Relaxed structures: Pm-3m LaPd3(110) on P4/nmm LiOH(001)

3 cells of LaPd3(110) on 6 of LiOH(001), with [1-11] along [100]; the film is strained by +2.6% and −3.3% in the plane and +0.7% along its normal. The learned potential PET-MAD placed the film on the substrate, for up to three pairs of terminations. DFT then relaxed up to 6 Å on each side of the interface, with the rest of the substrate held and the rest of the film rigid, and the same atoms of each slab alone.

The interface (60 H, 12 La, 60 Li, 60 O and 36 Pd atoms), relaxed in r2SCAN+rVV10:
228
Lattice="7.0091 0 0 0 10.5137 0 0 0 44.8" pbc="T T F"
H 0 1.744 6.666
H 3.504 1.744 6.666
H 0 5.248 6.666
H 3.504 5.248 6.666
H 0 8.753 6.666
H 3.504 8.753 6.666
O 0.003 1.748 7.622
O 3.508 1.748 7.622
O 0.003 5.253 7.622
O 3.508 5.253 7.622
O 0.003 8.757 7.622
O 3.508 8.757 7.622
Li 1.754 1.75 8.462
Li 5.258 1.75 8.462
Li 0.002 3.501 8.463
Li 3.506 3.501 8.463
Li 1.754 5.254 8.462
Li 5.258 5.254 8.462
Li 0.002 7.006 8.463
Li 3.506 7.006 8.463
Li 1.754 8.759 8.462
Li 5.258 8.759 8.462
Li 0.002 10.51 8.463
Li 3.506 10.51 8.463
O 1.756 3.502 9.306
O 5.26 3.502 9.306
O 1.756 7.006 9.306
O 5.26 7.006 9.306
O 1.756 10.511 9.306
O 5.26 10.511 9.306
H 1.742 3.493 10.265
H 5.246 3.493 10.265
H 1.742 6.997 10.265
H 5.246 6.997 10.265
H 1.742 10.502 10.265
H 5.246 10.502 10.265
H 3.496 1.746 10.742
H 7.001 1.746 10.742
H 3.496 5.251 10.742
H 7.001 5.251 10.742
H 3.496 8.755 10.742
H 7.001 8.755 10.742
O 0 1.752 11.702
O 3.505 1.752 11.702
O 0 5.257 11.702
O 3.505 5.257 11.702
O 0 8.761 11.702
O 3.505 8.761 11.702
Li 0 0 12.544
Li 3.505 0 12.544
Li 1.752 1.752 12.544
Li 5.257 1.752 12.544
Li 0 3.505 12.544
Li 3.505 3.505 12.544
Li 1.752 5.257 12.544
Li 5.257 5.257 12.544
Li 0 7.009 12.544
Li 3.505 7.009 12.544
Li 1.752 8.761 12.544
Li 5.257 8.761 12.544
O 1.752 0 13.386
O 5.257 0 13.386
O 1.752 3.505 13.386
O 5.257 3.505 13.386
O 1.752 7.009 13.386
O 5.257 7.009 13.386
H 1.752 0 14.35
H 5.257 0 14.35
H 1.752 3.505 14.35
H 5.257 3.505 14.35
H 1.752 7.009 14.35
H 5.257 7.009 14.35
H 0 1.752 14.824
H 3.505 1.752 14.824
H 0 5.257 14.824
H 3.505 5.257 14.824
H 0 8.761 14.824
H 3.505 8.761 14.824
O 0 1.752 15.788
O 3.505 1.752 15.788
O 0 5.257 15.788
O 3.505 5.257 15.788
O 0 8.761 15.788
O 3.505 8.761 15.788
Li 0 0 16.63
Li 3.505 0 16.63
Li 1.752 1.752 16.63
Li 5.257 1.752 16.63
Li 0 3.505 16.63
Li 3.505 3.505 16.63
Li 1.752 5.257 16.63
Li 5.257 5.257 16.63
Li 0 7.009 16.63
Li 3.505 7.009 16.63
Li 1.752 8.761 16.63
Li 5.257 8.761 16.63
O 1.752 0 17.473
O 5.257 0 17.473
O 1.752 3.505 17.473
O 5.257 3.505 17.473
O 1.752 7.009 17.473
O 5.257 7.009 17.473
H 1.752 0 18.436
H 5.257 0 18.436
H 1.752 3.505 18.436
H 5.257 3.505 18.436
H 1.752 7.009 18.436
H 5.257 7.009 18.436
H 0 1.752 18.911
H 3.505 1.752 18.911
H 0 5.257 18.911
H 3.505 5.257 18.911
H 0 8.761 18.911
H 3.505 8.761 18.911
O 0 1.752 19.875
O 3.505 1.752 19.875
O 0 5.257 19.875
O 3.505 5.257 19.875
O 0 8.761 19.875
O 3.505 8.761 19.875
Li 0 0 20.717
Li 3.505 0 20.717
Li 1.752 1.752 20.717
Li 5.257 1.752 20.717
Li 0 3.505 20.717
Li 3.505 3.505 20.717
Li 1.752 5.257 20.717
Li 5.257 5.257 20.717
Li 0 7.009 20.717
Li 3.505 7.009 20.717
Li 1.752 8.761 20.717
Li 5.257 8.761 20.717
O 1.752 0 21.559
O 5.257 0 21.559
O 1.752 3.505 21.559
O 5.257 3.505 21.559
O 1.752 7.009 21.559
O 5.257 7.009 21.559
H 1.741 0.012 22.519
H 5.288 0.01 22.518
H 1.745 3.498 22.52
H 5.257 3.519 22.52
H 1.734 6.967 22.519
H 5.239 7.001 22.519
H 3.324 8.57 22.846
H 0.218 8.712 22.937
H 3.541 1.884 22.991
H 3.473 5.203 23.026
H 6.945 1.737 23.052
H 6.95 5.268 23.104
O 3.465 8.673 23.791
O 3.501 1.779 23.945
O 0.08 8.743 23.887
O 6.99 1.728 24.012
O 3.481 5.214 23.987
O 6.948 5.247 24.066
Li 5.269 8.727 24.466
Li 3.538 10.455 24.492
Li 1.746 1.717 24.809
Li 3.492 3.496 24.808
Li 6.959 3.471 24.819
Li 3.434 6.973 24.75
Li 1.797 8.711 24.797
Li 7.005 10.468 24.769
Li 5.231 1.699 24.932
Li 1.728 5.234 24.927
Li 5.196 5.26 24.878
Li 0.011 7.038 24.858
O 5.219 10.358 25.444
O 1.736 7.018 25.624
O 5.209 7.101 25.643
O 1.796 3.409 25.697
O 1.835 10.457 25.652
O 5.153 3.512 25.773
H 4.768 7.768 26.217
H 2.562 10.475 26.309
H 5.029 10.265 26.399
H 1.248 3.576 26.51
H 5.599 3.417 26.644
H 1.826 6.942 26.595
La 3.229 2.958 28.042
La 5.572 6.384 28.149
La 0.833 9.95 28.1
Pd 5.547 1.207 28.286
Pd 0.863 4.705 28.322
Pd 3.237 8.201 28.27
Pd 3.179 0.305 29.459
Pd 0.904 2.066 29.511
Pd 5.531 3.787 29.548
Pd 3.238 5.556 29.526
Pd 0.869 7.319 29.541
Pd 5.568 9.062 29.527
Pd 3.213 2.92 31.013
Pd 0.88 9.946 31.03
La 5.545 1.17 31.138
Pd 5.555 6.433 31.064
La 3.216 8.195 31.13
La 0.889 4.675 31.165
Pd 3.201 0.305 32.536
Pd 0.894 2.042 32.542
Pd 5.535 3.802 32.543
Pd 3.233 5.555 32.545
Pd 0.873 7.316 32.547
Pd 5.568 9.057 32.542
Pd 5.554 1.177 34.034
Pd 0.881 4.682 34.034
Pd 3.218 8.186 34.034
La 3.217 2.926 34.085
La 5.553 6.431 34.085
La 0.88 9.936 34.085
Pd 3.251 0.275 35.457
Pd 0.848 2.075 35.459
Pd 5.587 3.78 35.457
Pd 3.184 5.58 35.459
Pd 0.914 7.284 35.457
Pd 5.521 9.085 35.459
Pd 3.217 2.929 36.971
Pd 5.554 6.433 36.971
Pd 0.881 9.938 36.971
La 5.551 1.174 37.159
La 0.878 4.678 37.159
La 3.214 8.183 37.159
Pd 3.145 0.347 38.226
Pd 0.949 2.004 38.227
Pd 5.482 3.852 38.226
Pd 3.285 5.509 38.227
Pd 0.809 7.356 38.226
Pd 5.622 9.013 38.227

The strained slab of Pm-3m LaPd3(110) alone (12 La and 36 Pd atoms), relaxed in r2SCAN+rVV10:
48
Lattice="7.0091 0 0 0 10.5137 0 0 0 24" pbc="T T F"
La 3.22 2.911 6.965
La 5.557 6.416 6.964
La 0.884 9.92 6.964
Pd 5.559 1.157 7.137
Pd 0.884 4.665 7.137
Pd 3.221 8.168 7.137
Pd 3.196 0.281 8.36
Pd 0.911 2.039 8.361
Pd 5.532 3.784 8.36
Pd 3.246 5.543 8.361
Pd 0.86 7.29 8.362
Pd 5.583 9.047 8.362
Pd 3.222 2.912 9.86
Pd 5.558 6.416 9.86
Pd 0.886 9.922 9.86
La 5.558 1.16 9.98
La 0.885 4.665 9.981
La 3.222 8.169 9.981
Pd 3.207 0.29 11.386
Pd 0.9 2.033 11.386
Pd 5.543 3.794 11.386
Pd 3.237 5.537 11.386
Pd 0.87 7.298 11.386
Pd 5.574 9.042 11.386
Pd 5.559 1.164 12.876
La 3.221 2.914 12.927
Pd 0.886 4.669 12.876
La 5.558 6.418 12.927
Pd 3.222 8.174 12.876
La 0.885 9.923 12.927
Pd 3.256 0.262 14.299
Pd 0.853 2.063 14.3
Pd 5.592 3.767 14.299
Pd 3.189 5.567 14.3
Pd 0.919 7.271 14.299
Pd 5.526 9.072 14.3
Pd 3.222 2.916 15.812
Pd 5.559 6.42 15.812
Pd 0.886 9.925 15.812
La 5.555 1.161 16.001
La 0.882 4.665 16.001
La 3.219 8.17 16.001
Pd 3.15 0.334 17.067
Pd 0.954 1.991 17.069
Pd 5.486 3.839 17.067
Pd 3.29 5.496 17.069
Pd 0.814 7.343 17.067
Pd 5.627 9.001 17.069

The interface (60 H, 12 La, 60 Li, 60 O and 36 Pd atoms), relaxed in r2SCAN+rVV10:
228
Lattice="7.0091 0 0 0 10.5137 0 0 0 46.08" pbc="T T F"
H 0 1.744 7.122
H 3.504 1.744 7.122
H 0 5.248 7.122
H 3.504 5.248 7.122
H 0 8.753 7.122
H 3.504 8.753 7.122
O 0.003 1.748 8.078
O 3.508 1.748 8.078
O 0.003 5.253 8.078
O 3.508 5.253 8.078
O 0.003 8.757 8.078
O 3.508 8.757 8.078
Li 1.754 1.75 8.917
Li 5.258 1.75 8.917
Li 0.002 3.501 8.919
Li 3.506 3.501 8.919
Li 1.754 5.254 8.917
Li 5.258 5.254 8.917
Li 0.002 7.006 8.919
Li 3.506 7.006 8.919
Li 1.754 8.759 8.917
Li 5.258 8.759 8.917
Li 0.002 10.51 8.919
Li 3.506 10.51 8.919
O 1.756 3.502 9.761
O 5.26 3.502 9.761
O 1.756 7.006 9.761
O 5.26 7.006 9.761
O 1.756 10.511 9.761
O 5.26 10.511 9.761
H 1.742 3.493 10.721
H 5.246 3.493 10.721
H 1.742 6.997 10.721
H 5.246 6.997 10.721
H 1.742 10.502 10.721
H 5.246 10.502 10.721
H 3.496 1.746 11.197
H 7.001 1.746 11.197
H 3.496 5.251 11.197
H 7.001 5.251 11.197
H 3.496 8.755 11.197
H 7.001 8.755 11.197
O 0 1.752 12.157
O 3.505 1.752 12.157
O 0 5.257 12.157
O 3.505 5.257 12.157
O 0 8.761 12.157
O 3.505 8.761 12.157
Li 0 0 13
Li 3.505 0 13
Li 1.752 1.752 13
Li 5.257 1.752 13
Li 0 3.505 13
Li 3.505 3.505 13
Li 1.752 5.257 13
Li 5.257 5.257 13
Li 0 7.009 13
Li 3.505 7.009 13
Li 1.752 8.761 13
Li 5.257 8.761 13
O 1.752 0 13.842
O 5.257 0 13.842
O 1.752 3.505 13.842
O 5.257 3.505 13.842
O 1.752 7.009 13.842
O 5.257 7.009 13.842
H 1.752 0 14.806
H 5.257 0 14.806
H 1.752 3.505 14.806
H 5.257 3.505 14.806
H 1.752 7.009 14.806
H 5.257 7.009 14.806
H 0 1.752 15.28
H 3.505 1.752 15.28
H 0 5.257 15.28
H 3.505 5.257 15.28
H 0 8.761 15.28
H 3.505 8.761 15.28
O 0 1.752 16.244
O 3.505 1.752 16.244
O 0 5.257 16.244
O 3.505 5.257 16.244
O 0 8.761 16.244
O 3.505 8.761 16.244
Li 0 0 17.086
Li 3.505 0 17.086
Li 1.752 1.752 17.086
Li 5.257 1.752 17.086
Li 0 3.505 17.086
Li 3.505 3.505 17.086
Li 1.752 5.257 17.086
Li 5.257 5.257 17.086
Li 0 7.009 17.086
Li 3.505 7.009 17.086
Li 1.752 8.761 17.086
Li 5.257 8.761 17.086
O 1.752 0 17.928
O 5.257 0 17.928
O 1.752 3.505 17.928
O 5.257 3.505 17.928
O 1.752 7.009 17.928
O 5.257 7.009 17.928
H 1.752 0 18.892
H 5.257 0 18.892
H 1.752 3.505 18.892
H 5.257 3.505 18.892
H 1.752 7.009 18.892
H 5.257 7.009 18.892
H 0 1.752 19.366
H 3.505 1.752 19.366
H 0 5.257 19.366
H 3.505 5.257 19.366
H 0 8.761 19.366
H 3.505 8.761 19.366
O 0 1.752 20.33
O 3.505 1.752 20.33
O 0 5.257 20.33
O 3.505 5.257 20.33
O 0 8.761 20.33
O 3.505 8.761 20.33
Li 0 0 21.173
Li 3.505 0 21.173
Li 1.752 1.752 21.173
Li 5.257 1.752 21.173
Li 0 3.505 21.173
Li 3.505 3.505 21.173
Li 1.752 5.257 21.173
Li 5.257 5.257 21.173
Li 0 7.009 21.173
Li 3.505 7.009 21.173
Li 1.752 8.761 21.173
Li 5.257 8.761 21.173
O 1.752 0 22.015
O 5.257 0 22.015
O 1.752 3.505 22.015
O 5.257 3.505 22.015
O 1.752 7.009 22.015
O 5.257 7.009 22.015
H 5.245 0.03 22.976
H 1.74 3.484 22.975
H 5.262 3.486 22.976
H 1.772 7.02 22.974
H 5.238 7.006 22.974
H 1.747 10.509 22.976
H 6.992 5.054 23.341
H 3.517 5.035 23.428
H 3.656 8.878 23.436
H 6.848 8.977 23.394
H 0.029 1.683 23.486
H 3.5 1.729 23.559
O 0 5.16 24.296
O 6.946 8.846 24.341
O 0.024 1.716 24.446
O 3.509 5.151 24.382
O 3.574 8.791 24.39
O 3.507 1.71 24.52
Li 0.005 7.002 24.925
Li 1.739 5.235 25.095
Li 3.505 6.967 25.081
Li 1.74 8.79 25.091
Li 5.272 5.182 25.157
Li 7.007 0.002 25.319
Li 1.752 1.7 25.309
Li 5.286 1.747 25.305
Li 0.001 3.465 25.254
Li 5.274 8.767 25.28
Li 3.507 10.476 25.34
Li 3.506 3.454 25.4
O 1.714 7.002 25.755
O 5.283 3.527 26.05
O 5.286 6.96 26.035
O 1.695 10.49 26.13
O 1.717 3.393 26.282
O 5.36 10.444 26.268
H 1.669 7.143 26.725
H 5.857 6.722 26.792
H 1.488 4.148 26.902
H 4.83 0.34 27.001
H 5.421 3.449 27.018
H 1.958 10.172 27.019
Pd 3.895 7.978 27.701
Pd 0.846 5.689 28.227
Pd 4.537 1.958 28.582
La 1.639 2.308 28.745
La 6.157 9.468 28.791
Pd 3.223 10.239 28.893
La 3.867 5.598 28.959
Pd 1.55 8.04 29.119
Pd 6.231 3.924 29.257
Pd 6.248 6.662 30.373
Pd 6.238 1.45 30.573
Pd 1.544 4.83 30.636
Pd 3.977 8.234 30.558
Pd 3.785 3.274 30.708
Pd 1.306 10.304 30.694
La 3.848 0.505 31.904
Pd 1.513 2.285 31.981
Pd 3.878 5.812 31.984
La 1.504 7.543 32.005
Pd 6.138 9.249 31.962
La 6.197 4.053 32.128
Pd 6.185 1.406 33.509
Pd 3.849 3.158 33.509
Pd 1.512 4.91 33.509
Pd 6.185 6.663 33.509
Pd 3.849 8.415 33.509
Pd 1.512 10.167 33.509
Pd 3.863 0.524 35.047
La 1.506 2.278 34.958
Pd 6.199 4.029 35.047
La 3.842 5.783 34.958
Pd 1.526 7.534 35.047
La 6.179 9.287 34.958
Pd 3.894 3.125 36.414
Pd 6.231 6.63 36.414
Pd 1.558 10.134 36.414
Pd 6.136 1.425 36.514
Pd 1.463 4.929 36.514
Pd 3.799 8.434 36.514
Pd 1.433 2.338 37.775
Pd 3.769 5.843 37.775
Pd 6.105 9.348 37.775
La 3.853 0.578 38.15
La 6.189 4.083 38.15
La 1.516 7.587 38.15
Pd 1.103 0.015 39.046
Pd 3.439 3.519 39.046
Pd 5.776 7.024 39.046

The strained slab of Pm-3m LaPd3(110) alone (12 La and 36 Pd atoms), relaxed in r2SCAN+rVV10:
48
Lattice="7.0091 0 0 0 10.5137 0 0 0 25.6" pbc="T T F"
Pd 3.69 7.947 7.113
Pd 1.082 5.594 7.632
Pd 4.629 1.863 7.978
Pd 3.069 10.259 8.236
La 3.925 5.563 8.251
La 6.072 9.389 8.314
La 1.629 2.272 8.398
Pd 6.271 3.929 8.641
Pd 1.441 7.999 8.602
Pd 6.234 6.624 9.791
Pd 3.928 8.237 9.936
Pd 6.229 1.445 10.052
Pd 3.835 3.252 10.092
Pd 1.574 4.822 10.097
Pd 1.292 10.27 10.167
La 3.847 0.477 11.343
Pd 1.535 2.281 11.442
Pd 3.898 5.807 11.392
Pd 6.115 9.195 11.399
La 6.193 4.053 11.543
La 1.513 7.502 11.459
Pd 6.189 1.385 12.946
Pd 3.853 3.137 12.946
Pd 1.517 4.89 12.946
Pd 6.189 6.642 12.946
Pd 3.853 8.394 12.946
Pd 1.517 10.146 12.946
La 1.51 2.258 14.395
La 3.847 5.762 14.395
La 6.183 9.267 14.395
Pd 3.867 0.503 14.485
Pd 6.204 4.008 14.485
Pd 1.531 7.513 14.485
Pd 3.898 3.104 15.852
Pd 6.235 6.609 15.852
Pd 1.562 10.113 15.852
Pd 6.14 1.404 15.951
Pd 1.467 4.908 15.951
Pd 3.804 8.413 15.951
Pd 1.437 2.318 17.212
Pd 3.773 5.822 17.212
Pd 6.11 9.327 17.212
La 3.857 0.557 17.588
La 6.193 4.062 17.588
La 1.52 7.567 17.588
Pd 3.444 3.499 18.483
Pd 5.78 7.003 18.483
Pd 1.107 10.508 18.483

The interface (60 H, 12 La, 60 Li, 60 O and 36 Pd atoms), relaxed in r2SCAN+rVV10:
228
Lattice="7.0091 0 0 0 10.5137 0 0 0 44.8" pbc="T T F"
H 0 1.744 6.761
H 3.504 1.744 6.761
H 0 5.248 6.761
H 3.504 5.248 6.761
H 0 8.753 6.761
H 3.504 8.753 6.761
O 0.003 1.748 7.717
O 3.508 1.748 7.717
O 0.003 5.253 7.717
O 3.508 5.253 7.717
O 0.003 8.757 7.717
O 3.508 8.757 7.717
Li 1.754 1.75 8.557
Li 5.258 1.75 8.557
Li 0.002 3.501 8.559
Li 3.506 3.501 8.559
Li 1.754 5.254 8.557
Li 5.258 5.254 8.557
Li 0.002 7.006 8.559
Li 3.506 7.006 8.559
Li 1.754 8.759 8.557
Li 5.258 8.759 8.557
Li 0.002 10.51 8.559
Li 3.506 10.51 8.559
O 1.756 3.502 9.401
O 5.26 3.502 9.401
O 1.756 7.006 9.401
O 5.26 7.006 9.401
O 1.756 10.511 9.401
O 5.26 10.511 9.401
H 1.742 3.493 10.361
H 5.246 3.493 10.361
H 1.742 6.997 10.361
H 5.246 6.997 10.361
H 1.742 10.502 10.361
H 5.246 10.502 10.361
H 3.496 1.746 10.837
H 7.001 1.746 10.837
H 3.496 5.251 10.837
H 7.001 5.251 10.837
H 3.496 8.755 10.837
H 7.001 8.755 10.837
O 0 1.752 11.797
O 3.505 1.752 11.797
O 0 5.257 11.797
O 3.505 5.257 11.797
O 0 8.761 11.797
O 3.505 8.761 11.797
Li 0 0 12.639
Li 3.505 0 12.639
Li 1.752 1.752 12.639
Li 5.257 1.752 12.639
Li 0 3.505 12.639
Li 3.505 3.505 12.639
Li 1.752 5.257 12.639
Li 5.257 5.257 12.639
Li 0 7.009 12.639
Li 3.505 7.009 12.639
Li 1.752 8.761 12.639
Li 5.257 8.761 12.639
O 1.752 0 13.482
O 5.257 0 13.482
O 1.752 3.505 13.482
O 5.257 3.505 13.482
O 1.752 7.009 13.482
O 5.257 7.009 13.482
H 1.752 0 14.445
H 5.257 0 14.445
H 1.752 3.505 14.445
H 5.257 3.505 14.445
H 1.752 7.009 14.445
H 5.257 7.009 14.445
H 0 1.752 14.92
H 3.505 1.752 14.92
H 0 5.257 14.92
H 3.505 5.257 14.92
H 0 8.761 14.92
H 3.505 8.761 14.92
O 0 1.752 15.883
O 3.505 1.752 15.883
O 0 5.257 15.883
O 3.505 5.257 15.883
O 0 8.761 15.883
O 3.505 8.761 15.883
Li 0 0 16.726
Li 3.505 0 16.726
Li 1.752 1.752 16.726
Li 5.257 1.752 16.726
Li 0 3.505 16.726
Li 3.505 3.505 16.726
Li 1.752 5.257 16.726
Li 5.257 5.257 16.726
Li 0 7.009 16.726
Li 3.505 7.009 16.726
Li 1.752 8.761 16.726
Li 5.257 8.761 16.726
O 1.752 0 17.568
O 5.257 0 17.568
O 1.752 3.505 17.568
O 5.257 3.505 17.568
O 1.752 7.009 17.568
O 5.257 7.009 17.568
H 1.752 0 18.532
H 5.257 0 18.532
H 1.752 3.505 18.532
H 5.257 3.505 18.532
H 1.752 7.009 18.532
H 5.257 7.009 18.532
H 0 1.752 19.006
H 3.505 1.752 19.006
H 0 5.257 19.006
H 3.505 5.257 19.006
H 0 8.761 19.006
H 3.505 8.761 19.006
O 0 1.752 19.97
O 3.505 1.752 19.97
O 0 5.257 19.97
O 3.505 5.257 19.97
O 0 8.761 19.97
O 3.505 8.761 19.97
Li 0 0 20.812
Li 3.505 0 20.812
Li 1.752 1.752 20.812
Li 5.257 1.752 20.812
Li 0 3.505 20.812
Li 3.505 3.505 20.812
Li 1.752 5.257 20.812
Li 5.257 5.257 20.812
Li 0 7.009 20.812
Li 3.505 7.009 20.812
Li 1.752 8.761 20.812
Li 5.257 8.761 20.812
O 1.752 0 21.654
O 5.257 0 21.654
O 1.752 3.505 21.654
O 5.257 3.505 21.654
O 1.752 7.009 21.654
O 5.257 7.009 21.654
H 1.745 0.019 22.614
H 5.284 0.032 22.614
H 1.718 3.466 22.614
H 5.259 3.483 22.614
H 1.753 7.044 22.614
H 5.252 6.976 22.614
H 3.507 1.742 22.998
H 3.35 5.125 22.992
H 3.647 8.861 22.989
H 7.006 1.74 23.078
H 0.237 5.404 23.157
H 6.784 8.586 23.159
O 3.487 5.217 23.939
O 3.522 8.773 23.938
O 0.002 1.74 24.039
O 3.507 1.74 23.958
O 0.099 5.31 24.104
O 6.918 8.68 24.106
Li 3.504 6.995 24.593
Li 5.289 5.234 24.658
Li 1.725 8.757 24.671
Li 3.513 0.011 24.77
Li 1.762 1.727 24.849
Li 3.499 3.467 24.775
Li 5.251 1.752 24.852
Li 0.053 3.515 24.89
Li 6.96 10.477 24.89
Li 1.828 5.252 24.991
Li 5.184 8.738 24.986
Li 0.002 6.994 25.107
O 5.282 3.516 25.599
O 1.731 10.48 25.599
O 5.191 0.012 25.69
O 1.821 3.464 25.695
O 5.14 6.924 25.694
O 1.87 7.064 25.7
H 4.888 3.837 26.445
H 2.125 10.162 26.446
H 4.658 6.563 26.458
H 2.352 7.409 26.472
H 5.338 0.081 26.648
H 1.658 3.384 26.649
Pd 1.094 0.921 27.912
Pd 5.884 2.535 27.913
Pd 1.189 6.067 27.928
Pd 5.79 7.902 27.925
Pd 3.392 4.483 28.002
Pd 3.59 9.486 28.007
La 3.489 1.729 29.086
La 5.843 5.225 29.131
La 1.136 8.744 29.127
Pd 1.139 3.463 29.257
Pd 3.489 6.983 29.255
Pd 5.839 10.508 29.258
Pd 1.17 0.853 30.699
Pd 5.807 2.603 30.701
Pd 3.515 4.335 30.745
Pd 1.135 6.108 30.71
Pd 5.841 7.863 30.707
Pd 3.461 9.636 30.749
Pd 3.489 1.728 32.151
La 1.149 3.477 32.163
Pd 5.83 5.235 32.159
La 3.488 6.985 32.156
Pd 1.147 8.734 32.159
La 5.827 10.492 32.163
Pd 1.145 0.85 33.645
Pd 3.481 4.354 33.645
Pd 5.817 7.859 33.645
Pd 5.834 2.603 33.651
Pd 1.161 6.108 33.651
Pd 3.497 9.613 33.651
La 3.485 1.726 35.091
La 5.822 5.231 35.091
La 1.149 8.735 35.091
Pd 1.151 3.48 35.21
Pd 3.487 6.985 35.21
Pd 5.824 10.489 35.21
Pd 1.112 0.867 36.689
Pd 5.864 2.585 36.691
Pd 3.449 4.372 36.689
Pd 1.191 6.09 36.691
Pd 5.785 7.876 36.689
Pd 3.528 9.594 36.691
Pd 3.487 1.724 37.909
Pd 5.823 5.228 37.909
Pd 1.15 8.733 37.909
La 1.149 3.48 38.135
La 3.486 6.984 38.135
La 5.822 10.489 38.135

The strained slab of Pm-3m LaPd3(110) alone (12 La and 36 Pd atoms), relaxed in r2SCAN+rVV10:
48
Lattice="7.0091 0 0 0 10.5137 0 0 0 24" pbc="T T F"
Pd 1.086 0.919 6.906
Pd 5.88 2.535 6.907
Pd 3.422 4.423 6.906
Pd 1.207 6.039 6.907
Pd 5.759 7.928 6.906
Pd 3.543 9.544 6.907
La 3.483 1.726 8.021
La 5.819 5.231 8.021
La 1.147 8.735 8.021
Pd 1.146 3.479 8.191
Pd 3.483 6.984 8.191
Pd 5.819 10.488 8.191
Pd 1.163 0.833 9.671
Pd 5.803 2.619 9.672
Pd 3.5 4.338 9.671
Pd 1.13 6.124 9.672
Pd 5.836 7.842 9.671
Pd 3.467 9.629 9.672
Pd 3.484 1.727 11.099
La 1.147 3.478 11.095
Pd 5.821 5.231 11.099
La 3.483 6.983 11.095
Pd 1.148 8.736 11.099
La 5.819 10.488 11.095
Pd 1.141 0.848 12.585
Pd 5.83 2.602 12.59
Pd 3.477 4.353 12.585
Pd 1.157 6.107 12.59
Pd 5.814 7.857 12.585
Pd 3.493 9.611 12.59
La 3.481 1.725 14.03
La 5.818 5.229 14.03
La 1.145 8.734 14.03
Pd 1.147 3.479 14.149
Pd 3.483 6.984 14.149
Pd 5.82 10.488 14.149
Pd 1.108 0.866 15.628
Pd 5.86 2.584 15.63
Pd 3.445 4.37 15.628
Pd 1.187 6.088 15.63
Pd 5.781 7.875 15.628
Pd 3.524 9.593 15.63
Pd 3.483 1.722 16.848
Pd 5.819 5.227 16.848
Pd 1.146 8.731 16.848
La 1.145 3.478 17.074
La 3.482 6.983 17.074
La 5.818 10.488 17.074
